Relaxed surfaces of NbMoC (P4/nmm)

Miller indices refer to the conventional cell with roughly a = 3.2 Å, c = 7.7 Å. A slab's termination, or an adsorbate's site, needn't be the most stable one. Unless it was free, the lattice is the bulk crystal's, which may come from another functional.

A (110) slab (8 C, 8 Mo and 8 Nb atoms), relaxed in RPBE:
24
Lattice="4.5357 0 0 0 7.7299 0 0 0 21.5835" pbc="T T F"
C 2.268 1.095 7.303
C 0 6.635 7.303
Nb 0 1.034 7.541
Mo 2.268 3.169 7.463
Mo 0 4.561 7.463
Nb 2.268 6.696 7.541
Mo 0 3.211 9.646
Mo 2.268 4.519 9.646
C 0 1.064 9.651
Nb 2.268 1.144 9.703
Nb 0 6.586 9.703
C 2.268 6.666 9.651
Nb 0 1.144 11.881
C 2.268 1.064 11.932
Mo 2.268 3.211 11.937
Mo 0 4.519 11.937
Nb 2.268 6.586 11.881
C 0 6.666 11.932
Nb 2.268 1.034 14.042
Nb 0 6.696 14.042
Mo 0 3.169 14.121
Mo 2.268 4.561 14.121
C 0 1.095 14.281
C 2.268 6.635 14.281

A (110) slab with H added as an adsorbate (16 C, 1 H, 16 Mo and 16 Nb atoms), relaxed in RPBE with the first 24 atoms held:
49
Lattice="4.5357 7.7299 0 -4.5357 7.7299 0 0 0 21.5835" pbc="T T F"
C 0 6.635 6.053
C -2.268 8.825 6.053
C 2.268 8.825 6.053
C 0 14.365 6.053
Mo 0 4.561 6.213
Mo -2.268 10.899 6.213
Mo 2.268 10.899 6.213
Mo 0 12.291 6.213
Nb 0 1.034 6.291
Nb -2.268 6.696 6.291
Nb 2.268 6.696 6.291
Nb 0 8.764 6.291
C 0 1.064 8.401
Mo 0 3.211 8.396
Mo -2.268 4.519 8.396
Mo 2.268 4.519 8.396
C -2.268 6.666 8.401
C 2.268 6.666 8.401
C 0 8.794 8.401
Mo 0 10.941 8.396
Nb 0 6.586 8.453
Nb -2.268 8.874 8.453
Nb 2.268 8.874 8.453
Nb 0 14.316 8.453
Nb -0.002 1.141 10.629
Nb -2.267 6.595 10.624
Nb 2.268 6.59 10.635
Nb 0.003 8.866 10.636
Mo 0.003 4.509 10.706
C 0.001 6.66 10.684
C -2.268 8.792 10.675
C 2.269 8.797 10.695
Mo -2.265 10.937 10.691
Mo 2.265 10.946 10.694
Mo -0.004 12.246 10.69
C -0.001 14.396 10.674
Nb 0.009 6.706 12.795
Nb -2.269 8.757 12.784
Nb 2.281 8.779 12.813
Nb -0.002 14.419 12.782
Mo -0.008 3.145 12.879
Mo -2.271 4.559 12.903
Mo 2.265 4.56 12.873
Mo -0.029 10.9 12.866
C 0.023 1.065 13.007
C -2.269 6.62 13.012
C 2.267 6.643 13.03
C -0.005 8.828 13.031
H -1.7 3.006 13.889

A (110) slab with H added as an adsorbate (16 C, 1 H, 16 Mo and 16 Nb atoms), relaxed in RPBE with the first 24 atoms held:
49
Lattice="4.5357 7.7299 0 -4.5357 7.7299 0 0 0 21.5835" pbc="T T F"
C 0 6.635 6.053
C -2.268 8.825 6.053
C 2.268 8.825 6.053
C 0 14.365 6.053
Mo 0 4.561 6.213
Mo -2.268 10.899 6.213
Mo 2.268 10.899 6.213
Mo 0 12.291 6.213
Nb 0 1.034 6.291
Nb -2.268 6.696 6.291
Nb 2.268 6.696 6.291
Nb 0 8.764 6.291
C 0 1.064 8.401
Mo 0 3.211 8.396
Mo -2.268 4.519 8.396
Mo 2.268 4.519 8.396
C -2.268 6.666 8.401
C 2.268 6.666 8.401
C 0 8.794 8.401
Mo 0 10.941 8.396
Nb 0 6.586 8.453
Nb -2.268 8.874 8.453
Nb 2.268 8.874 8.453
Nb 0 14.316 8.453
Nb 0.004 1.141 10.631
Nb -2.268 6.582 10.631
Nb 2.268 6.599 10.624
Nb -0.004 8.871 10.631
Mo -0.001 4.511 10.702
C -0.001 6.663 10.679
C -2.268 8.791 10.688
C 2.268 8.794 10.677
Mo -2.268 10.941 10.686
Mo 2.268 10.938 10.698
Mo 0.001 12.241 10.702
C 0.001 14.393 10.679
Nb -0.004 6.699 12.788
Nb -2.268 8.767 12.805
Nb 2.268 8.766 12.787
Nb 0.004 14.428 12.788
Mo 0.007 3.161 12.881
Mo -2.268 4.55 12.877
Mo 2.268 4.579 12.888
Mo -0.007 10.891 12.881
C -0.011 1.084 13.02
C -2.268 6.629 13.027
C 2.268 6.64 13.014
C 0.011 8.814 13.02
H -2.268 10.624 13.823

A (110) slab with S added as an adsorbate (16 C, 16 Mo, 16 Nb and 1 S atoms), relaxed in RPBE with the first 24 atoms held:
49
Lattice="4.5357 7.7299 0 -4.5357 7.7299 0 0 0 21.5835" pbc="T T F"
C 0 6.635 6.053
C -2.268 8.825 6.053
C 2.268 8.825 6.053
C 0 14.365 6.053
Mo 0 4.561 6.213
Mo -2.268 10.899 6.213
Mo 2.268 10.899 6.213
Mo 0 12.291 6.213
Nb 0 1.034 6.291
Nb -2.268 6.696 6.291
Nb 2.268 6.696 6.291
Nb 0 8.764 6.291
C 0 1.064 8.401
Mo 0 3.211 8.396
Mo -2.268 4.519 8.396
Mo 2.268 4.519 8.396
C -2.268 6.666 8.401
C 2.268 6.666 8.401
C 0 8.794 8.401
Mo 0 10.941 8.396
Nb 0 6.586 8.453
Nb -2.268 8.874 8.453
Nb 2.268 8.874 8.453
Nb 0 14.316 8.453
Nb 0 1.117 10.608
Nb -2.251 6.594 10.637
Nb 2.251 6.594 10.637
Nb 0 8.892 10.632
Mo 0 4.51 10.694
C 0 6.654 10.698
C -2.265 8.8 10.669
C 2.265 8.8 10.669
Mo -2.267 10.957 10.719
Mo 2.267 10.957 10.719
Mo 0 12.256 10.701
C 0 14.389 10.674
Nb 0 6.713 12.835
Nb -2.27 8.774 12.771
Nb 2.27 8.774 12.771
Nb 0 14.409 12.783
Mo 0 3.106 12.886
Mo -2.234 4.593 12.913
Mo 2.234 4.593 12.913
Mo 0 10.942 12.883
C 0 1.064 12.997
C -2.294 6.68 12.986
C 2.294 6.68 12.986
C 0 8.864 13.029
S 0 4.797 14.533
